Relaxed surfaces of Y2Cu2Pb (P4/mbm)

Miller indices refer to the conventional cell with roughly a = 7.5 Å, c = 3.8 Å. A slab's termination, or an adsorbate's site, needn't be the most stable one. Unless it was free, the lattice is the bulk crystal's, which may come from another functional.

A (201) slab (12 Cu, 6 Pb and 12 Y atoms), relaxed in RPBE:
30
Lattice="7.7017 0 0 0 10.8802 0 0 0 22.0175" pbc="T T F"
Cu 4.82 3.238 7.837
Cu 6.732 8.678 7.837
Pb 0.037 2.486 7.996
Pb 3.814 7.926 7.996
Y 5.182 0.272 8.085
Y 6.371 5.712 8.085
Y 2.483 4.918 8.754
Y 1.368 10.358 8.754
Cu 2.887 2.044 8.856
Cu 0.964 7.484 8.856
Cu 6.841 0.638 10.355
Cu 4.711 6.078 10.355
Y 5.124 3.078 10.639
Y 6.429 8.518 10.639
Pb 0 5.428 11.009
Pb 3.851 10.868 11.009
Y 1.273 2.339 11.379
Y 2.578 7.779 11.379
Cu 2.99 4.778 11.663
Cu 0.861 10.219 11.663
Cu 6.738 3.372 13.161
Cu 4.815 8.812 13.161
Y 6.333 0.499 13.264
Y 5.219 5.939 13.264
Y 1.331 5.145 13.933
Y 2.52 10.585 13.933
Pb 3.888 2.93 14.022
Pb 7.665 8.371 14.022
Cu 0.969 2.179 14.18
Cu 2.881 7.619 14.18

A (201) slab with H added as an adsorbate (12 Cu, 1 H, 6 Pb and 12 Y atoms), relaxed in RPBE with the first 16 atoms held:
31
Lattice="7.7017 0 0 0 10.8802 0 0 0 22.0175" pbc="T T F"
Cu 4.82 3.238 6.587
Cu 6.732 8.678 6.587
Pb 0.037 2.486 6.746
Pb 3.814 7.926 6.746
Y 5.182 0.272 6.835
Y 6.371 5.712 6.835
Y 2.483 4.918 7.504
Y 1.368 10.358 7.504
Cu 2.887 2.044 7.606
Cu 0.964 7.484 7.606
Cu 6.841 0.638 9.105
Cu 4.711 6.078 9.105
Y 5.124 3.078 9.389
Y 6.429 8.518 9.389
Pb 0 5.428 9.759
Pb 3.851 10.868 9.759
Y 1.291 2.336 10.128
Y 2.597 7.784 10.101
Cu 2.994 4.798 10.424
Cu 0.865 10.22 10.417
Cu 6.753 3.383 11.89
Y 6.319 0.54 12.046
Y 5.223 5.986 11.98
Cu 4.861 8.87 12.09
Pb 3.876 3.009 12.742
Y 1.32 5.143 12.688
Pb 0.016 8.35 12.717
Y 2.584 10.583 12.688
Cu 0.984 2.169 12.92
Cu 2.865 7.586 12.875
H 4.737 10.278 13.125

A (201) slab with OH added as an adsorbate (12 Cu, 1 H, 1 O, 6 Pb and 12 Y atoms), relaxed in RPBE with the first 16 atoms held:
32
Lattice="7.7017 0 0 0 10.8802 0 0 0 22.0175" pbc="T T F"
Cu 4.82 3.238 6.587
Cu 6.732 8.678 6.587
Pb 0.037 2.486 6.746
Pb 3.814 7.926 6.746
Y 5.182 0.272 6.835
Y 6.371 5.712 6.835
Y 2.483 4.918 7.504
Y 1.368 10.358 7.504
Cu 2.887 2.044 7.606
Cu 0.964 7.484 7.606
Cu 6.841 0.638 9.105
Cu 4.711 6.078 9.105
Y 5.124 3.078 9.389
Y 6.429 8.518 9.389
Pb 0 5.428 9.759
Pb 3.851 10.868 9.759
Y 1.299 2.345 10.087
Y 2.575 7.768 10.133
Cu 0.887 10.26 10.416
Cu 3.002 4.802 10.47
Cu 6.733 3.249 11.779
Cu 4.827 8.771 11.903
Y 6.319 0.487 11.978
Y 5.296 5.926 12.177
Pb 3.83 2.904 12.735
Pb 0.058 8.541 12.68
Y 2.594 10.58 12.694
Y 1.178 5.136 12.781
Cu 0.983 2.122 12.867
Cu 2.878 7.56 12.913
O 6.851 5.323 13.77
H 6.554 4.557 14.294

A (201) slab with OH added as an adsorbate (12 Cu, 1 H, 1 O, 6 Pb and 12 Y atoms), relaxed in RPBE with the first 16 atoms held:
32
Lattice="7.7017 0 0 0 10.8802 0 0 0 22.0175" pbc="T T F"
Cu 4.82 3.238 6.587
Cu 6.732 8.678 6.587
Pb 0.037 2.486 6.746
Pb 3.814 7.926 6.746
Y 5.182 0.272 6.835
Y 6.371 5.712 6.835
Y 2.483 4.918 7.504
Y 1.368 10.358 7.504
Cu 2.887 2.044 7.606
Cu 0.964 7.484 7.606
Cu 6.841 0.638 9.105
Cu 4.711 6.078 9.105
Y 5.124 3.078 9.389
Y 6.429 8.518 9.389
Pb 0 5.428 9.759
Pb 3.851 10.868 9.759
Y 1.243 2.34 10.132
Y 2.552 7.737 10.134
Cu 2.971 4.75 10.38
Cu 0.869 10.181 10.366
Cu 6.711 3.314 11.943
Cu 4.76 8.73 11.865
Y 6.404 0.351 12.011
Y 5.083 5.857 12.157
Pb 3.874 2.478 12.42
Y 1.393 5.103 12.709
Y 2.42 10.45 12.697
Pb 7.632 8.239 12.794
Cu 0.934 2.114 12.934
Cu 2.824 7.695 13.01
O 3.38 5.615 13.798
H 3.565 5.544 14.75

A (201) slab with OH added as an adsorbate (12 Cu, 1 H, 1 O, 6 Pb and 12 Y atoms), relaxed in RPBE with the first 16 atoms held:
32
Lattice="7.7017 0 0 0 10.8802 0 0 0 22.0175" pbc="T T F"
Cu 4.82 3.238 6.587
Cu 6.732 8.678 6.587
Pb 0.037 2.486 6.746
Pb 3.814 7.926 6.746
Y 5.182 0.272 6.835
Y 6.371 5.712 6.835
Y 2.483 4.918 7.504
Y 1.368 10.358 7.504
Cu 2.887 2.044 7.606
Cu 0.964 7.484 7.606
Cu 6.841 0.638 9.105
Cu 4.711 6.078 9.105
Y 5.124 3.078 9.389
Y 6.429 8.518 9.389
Pb 0 5.428 9.759
Pb 3.851 10.868 9.759
Y 1.289 2.322 10.117
Y 2.582 7.796 10.121
Cu 2.985 4.776 10.404
Cu 0.874 10.235 10.48
Cu 6.737 3.345 11.881
Cu 4.81 8.783 11.853
Y 6.328 0.477 11.99
Y 5.228 5.927 11.982
Pb 3.886 2.938 12.694
Y 1.326 5.093 12.677
Pb 7.671 8.29 12.684
Cu 0.966 2.133 12.878
Cu 2.9 7.528 12.889
Y 2.572 10.522 13.088
O 2.824 10.508 15.082
H 2.935 10.481 16.038
